Relaxed structures from a DFT study of CH3Cl adsorbed on Ru/Si-terminated CsCl-type RuSi(110)

They can include metastable forms and reference structures, such as a clean host or a free molecule. Learned potentials proposed many of the starting structures, and made any amorphous part.

A slab (CClH3Ru32Si32), relaxed in rev-vdW-DF2 with the first 32 atoms held:
69
Lattice="10.1525 0 0 -3.3842 9.5719 0 0 0 25" pbc="T T F"
Ru 0.846 1.196 6
Si 3.384 1.196 6
Ru 5.922 1.196 6
Si 8.46 1.196 6
Si 0 3.59 6
Ru 2.538 3.59 6
Si 5.076 3.59 6
Ru 7.614 3.59 6
Ru -0.846 5.982 6
Si 1.692 5.982 6
Ru 4.23 5.982 6
Si 6.768 5.982 6
Si -1.692 8.375 6
Ru 0.846 8.375 6
Si 3.384 8.375 6
Ru 5.922 8.375 6
Si 0 0 8.072
Ru 2.538 0 8.072
Si 5.076 0 8.072
Ru 7.614 0 8.072
Ru -0.846 2.393 8.072
Si 1.692 2.393 8.072
Ru 4.23 2.393 8.072
Si 6.768 2.393 8.072
Si -1.692 4.786 8.072
Ru 0.846 4.786 8.072
Si 3.384 4.786 8.072
Ru 5.922 4.786 8.072
Ru -2.538 7.179 8.072
Si 0 7.179 8.072
Ru 2.538 7.179 8.072
Si 5.076 7.179 8.072
Ru 0.852 1.196 10.092
Ru 5.918 1.199 10.084
Ru 2.501 3.615 10.119
Ru 7.613 3.594 10.092
Ru -0.812 5.957 10.116
Ru 4.232 5.975 10.091
Ru 0.84 8.375 10.091
Ru 5.925 8.373 10.084
Si 3.386 1.195 10.183
Si 8.459 1.194 10.173
Si -0.004 3.585 10.202
Si 5.078 3.589 10.184
Si 1.697 5.987 10.201
Si 6.766 5.983 10.184
Si -1.695 8.378 10.182
Si 3.388 8.38 10.17
Ru 7.614 0.001 12.115
Ru 4.222 2.4 12.12
Ru 9.295 2.372 12.123
Ru 5.924 4.785 12.134
Ru -2.534 7.176 12.12
Ru 2.558 7.202 12.119
Ru -0.844 9.57 12.133
Si 1.689 2.363 12.227
Ru 0.84 4.793 12.231
Si 3.408 4.803 12.235
Si 8.434 4.773 12.232
Si 0.003 7.204 12.219
Si 5.083 0.019 12.288
Si 6.754 2.381 12.288
Si 5.09 7.19 12.289
Si 6.762 9.554 12.289
Cl 0.822 4.621 14.799
H 2.117 6.591 15.143
H 0.344 6.9 15.306
C 1.17 6.228 15.56
H 1.237 6.051 16.638

A slab (CClH3Ru32Si32), relaxed in rev-vdW-DF2 with the first 32 atoms held:
69
Lattice="10.1525 0 0 -3.3842 9.5719 0 0 0 25" pbc="T T F"
Ru 0.846 1.196 6
Si 3.384 1.196 6
Ru 5.922 1.196 6
Si 8.46 1.196 6
Si 0 3.59 6
Ru 2.538 3.59 6
Si 5.076 3.59 6
Ru 7.614 3.59 6
Ru -0.846 5.982 6
Si 1.692 5.982 6
Ru 4.23 5.982 6
Si 6.768 5.982 6
Si -1.692 8.375 6
Ru 0.846 8.375 6
Si 3.384 8.375 6
Ru 5.922 8.375 6
Si 0 0 8.072
Ru 2.538 0 8.072
Si 5.076 0 8.072
Ru 7.614 0 8.072
Ru -0.846 2.393 8.072
Si 1.692 2.393 8.072
Ru 4.23 2.393 8.072
Si 6.768 2.393 8.072
Si -1.692 4.786 8.072
Ru 0.846 4.786 8.072
Si 3.384 4.786 8.072
Ru 5.922 4.786 8.072
Ru -2.538 7.179 8.072
Si 0 7.179 8.072
Ru 2.538 7.179 8.072
Si 5.076 7.179 8.072
Ru 0.84 1.196 10.091
Ru 5.925 1.194 10.084
Ru 2.534 3.592 10.084
Ru 7.62 3.589 10.092
Ru -0.884 6.008 10.119
Ru 4.229 5.987 10.092
Ru 5.957 8.35 10.116
Ru 0.848 8.368 10.091
Si 3.388 1.201 10.17
Si 8.458 1.199 10.183
Si 0.002 3.588 10.184
Si 5.075 3.587 10.173
Si 1.694 5.981 10.183
Si 6.764 5.978 10.202
Si -1.688 8.381 10.201
Si 3.382 8.376 10.184
Ru 2.558 0.023 12.118
Ru -0.844 2.391 12.134
Ru 4.23 2.395 12.115
Ru 0.838 4.793 12.12
Ru 5.911 4.766 12.123
Ru 2.539 7.178 12.134
Ru 4.235 9.569 12.12
Si 0.004 0.025 12.223
Si 8.457 4.756 12.228
Si 0.023 7.194 12.233
Si 5.05 7.166 12.231
Ru 7.61 7.186 12.232
Si 5.091 0.011 12.288
Si 1.699 2.412 12.287
Si 6.762 2.376 12.289
Si 3.37 4.774 12.289
Cl 7.567 7.023 14.801
H -0.998 8.77 15.128
H -2.699 9.348 15.313
C -1.983 8.556 15.556
H -1.931 8.369 16.633

A slab (CClH3Ru32Si32), relaxed in rev-vdW-DF2 with the first 32 atoms held:
69
Lattice="10.1525 0 0 -3.3842 9.5719 0 0 0 25" pbc="T T F"
Ru 0.846 1.196 6
Si 3.384 1.196 6
Ru 5.922 1.196 6
Si 8.46 1.196 6
Si 0 3.59 6
Ru 2.538 3.59 6
Si 5.076 3.59 6
Ru 7.614 3.59 6
Ru -0.846 5.982 6
Si 1.692 5.982 6
Ru 4.23 5.982 6
Si 6.768 5.982 6
Si -1.692 8.375 6
Ru 0.846 8.375 6
Si 3.384 8.375 6
Ru 5.922 8.375 6
Si 0 0 8.072
Ru 2.538 0 8.072
Si 5.076 0 8.072
Ru 7.614 0 8.072
Ru -0.846 2.393 8.072
Si 1.692 2.393 8.072
Ru 4.23 2.393 8.072
Si 6.768 2.393 8.072
Si -1.692 4.786 8.072
Ru 0.846 4.786 8.072
Si 3.384 4.786 8.072
Ru 5.922 4.786 8.072
Ru -2.538 7.179 8.072
Si 0 7.179 8.072
Ru 2.538 7.179 8.072
Si 5.076 7.179 8.072
Ru 0.853 1.197 10.091
Ru 5.919 1.199 10.084
Ru 2.503 3.615 10.116
Ru 7.612 3.597 10.091
Ru -0.808 5.957 10.118
Ru 4.231 5.978 10.092
Ru 0.84 8.376 10.092
Ru 5.927 8.373 10.084
Si 3.386 1.194 10.183
Si 8.457 1.192 10.17
Si -0.004 3.584 10.201
Si 5.079 3.589 10.183
Si 1.696 5.987 10.202
Si 6.766 5.984 10.183
Si -1.694 8.377 10.183
Si 3.386 8.378 10.173
Ru 2.537 0.002 12.134
Ru 4.225 2.396 12.12
Ru 9.287 2.37 12.118
Ru 5.921 4.787 12.134
Ru -2.53 7.172 12.12
Ru 2.55 7.199 12.123
Ru 4.23 9.57 12.115
Si 1.689 2.368 12.224
Ru 0.85 4.779 12.232
Si 3.411 4.799 12.23
Si 8.437 4.771 12.233
Si 0.004 7.209 12.228
Si 5.082 0.018 12.289
Si 6.754 2.381 12.287
Si 5.09 7.19 12.289
Si 6.762 9.554 12.287
Cl 0.895 4.938 14.8
H -0.71 3.205 15.107
H 0.983 2.615 15.325
C 0.269 3.414 15.552
H 0.199 3.607 16.627

A slab (CClH3Ru32Si32), relaxed in rev-vdW-DF2 with the first 32 atoms held:
69
Lattice="10.1525 0 0 -3.3842 9.5719 0 0 0 25" pbc="T T F"
Ru 0.846 1.196 6
Si 3.384 1.196 6
Ru 5.922 1.196 6
Si 8.46 1.196 6
Si 0 3.59 6
Ru 2.538 3.59 6
Si 5.076 3.59 6
Ru 7.614 3.59 6
Ru -0.846 5.982 6
Si 1.692 5.982 6
Ru 4.23 5.982 6
Si 6.768 5.982 6
Si -1.692 8.375 6
Ru 0.846 8.375 6
Si 3.384 8.375 6
Ru 5.922 8.375 6
Si 0 0 8.072
Ru 2.538 0 8.072
Si 5.076 0 8.072
Ru 7.614 0 8.072
Ru -0.846 2.393 8.072
Si 1.692 2.393 8.072
Ru 4.23 2.393 8.072
Si 6.768 2.393 8.072
Si -1.692 4.786 8.072
Ru 0.846 4.786 8.072
Si 3.384 4.786 8.072
Ru 5.922 4.786 8.072
Ru -2.538 7.179 8.072
Si 0 7.179 8.072
Ru 2.538 7.179 8.072
Si 5.076 7.179 8.072
Ru 0.881 1.173 10.119
Ru 5.922 1.191 10.092
Ru 2.533 3.588 10.092
Ru 7.618 3.587 10.084
Ru -0.841 5.984 10.091
Ru 4.228 5.984 10.083
Ru 0.813 8.399 10.115
Ru 5.921 8.382 10.091
Si 3.388 1.2 10.204
Si 8.458 1.198 10.184
Si -0.003 3.591 10.184
Si 5.078 3.592 10.174
Si 1.695 5.979 10.182
Si 6.765 5.979 10.172
Si -1.697 8.371 10.204
Si 3.387 8.374 10.182
Ru 7.613 -0.001 12.133
Ru -0.842 2.39 12.121
Ru 4.245 2.417 12.123
Ru 0.845 4.786 12.133
Ru 5.923 4.786 12.116
Ru 2.534 7.182 12.118
Ru 7.594 7.155 12.122
Si 5.101 0.012 12.226
Si 1.694 2.421 12.227
Si -0.007 7.151 12.214
Ru -0.841 9.568 12.227
Si 6.743 9.557 12.231
Si 6.782 2.405 12.286
Si 3.391 4.804 12.289
Si 8.455 4.77 12.291
Si 5.06 7.166 12.289
Cl 2.471 0.144 14.794
H 1.023 8.38 15.183
H -0.507 7.43 15.329
C 0.002 8.366 15.58
H -0.019 8.565 16.656

A slab (CClH3Ru32Si32), relaxed in rev-vdW-DF2 with the first 32 atoms held:
69
Lattice="10.1525 0 0 -3.3842 9.5719 0 0 0 25" pbc="T T F"
Ru 0.846 1.196 6
Si 3.384 1.196 6
Ru 5.922 1.196 6
Si 8.46 1.196 6
Si 0 3.59 6
Ru 2.538 3.59 6
Si 5.076 3.59 6
Ru 7.614 3.59 6
Ru -0.846 5.982 6
Si 1.692 5.982 6
Ru 4.23 5.982 6
Si 6.768 5.982 6
Si -1.692 8.375 6
Ru 0.846 8.375 6
Si 3.384 8.375 6
Ru 5.922 8.375 6
Si 0 0 8.072
Ru 2.538 0 8.072
Si 5.076 0 8.072
Ru 7.614 0 8.072
Ru -0.846 2.393 8.072
Si 1.692 2.393 8.072
Ru 4.23 2.393 8.072
Si 6.768 2.393 8.072
Si -1.692 4.786 8.072
Ru 0.846 4.786 8.072
Si 3.384 4.786 8.072
Ru 5.922 4.786 8.072
Ru -2.538 7.179 8.072
Si 0 7.179 8.072
Ru 2.538 7.179 8.072
Si 5.076 7.179 8.072
Ru 0.846 1.191 10.092
Ru 5.957 1.173 10.119
Ru 2.541 3.587 10.083
Ru 7.609 3.588 10.091
Ru -0.849 5.984 10.083
Ru 4.235 5.984 10.091
Ru 0.845 8.382 10.091
Ru 5.889 8.399 10.115
Si 3.382 1.198 10.184
Si 8.464 1.201 10.204
Si 0.001 3.592 10.174
Si 5.073 3.591 10.184
Si 1.689 5.979 10.172
Si 6.771 5.978 10.182
Si -1.689 8.374 10.182
Si 3.379 8.371 10.204
Ru -0.831 2.417 12.123
Ru 4.234 2.39 12.121
Ru 0.847 4.786 12.116
Ru 5.921 4.786 12.133
Ru 2.518 7.155 12.122
Ru 7.61 7.182 12.118
Ru -0.848 9.571 12.133
Si 0.025 0.013 12.225
Si 6.771 2.42 12.227
Si 5.069 7.15 12.214
Si 1.667 9.557 12.23
Ru 4.234 9.568 12.227
Si 1.705 2.405 12.287
Si -1.685 4.804 12.289
Si 3.378 4.77 12.29
Si -0.016 7.165 12.29
Cl 7.54 0.131 14.791
H 6.169 8.485 15.177
H 4.699 7.445 15.321
C 5.151 8.41 15.575
H 5.117 8.605 16.651
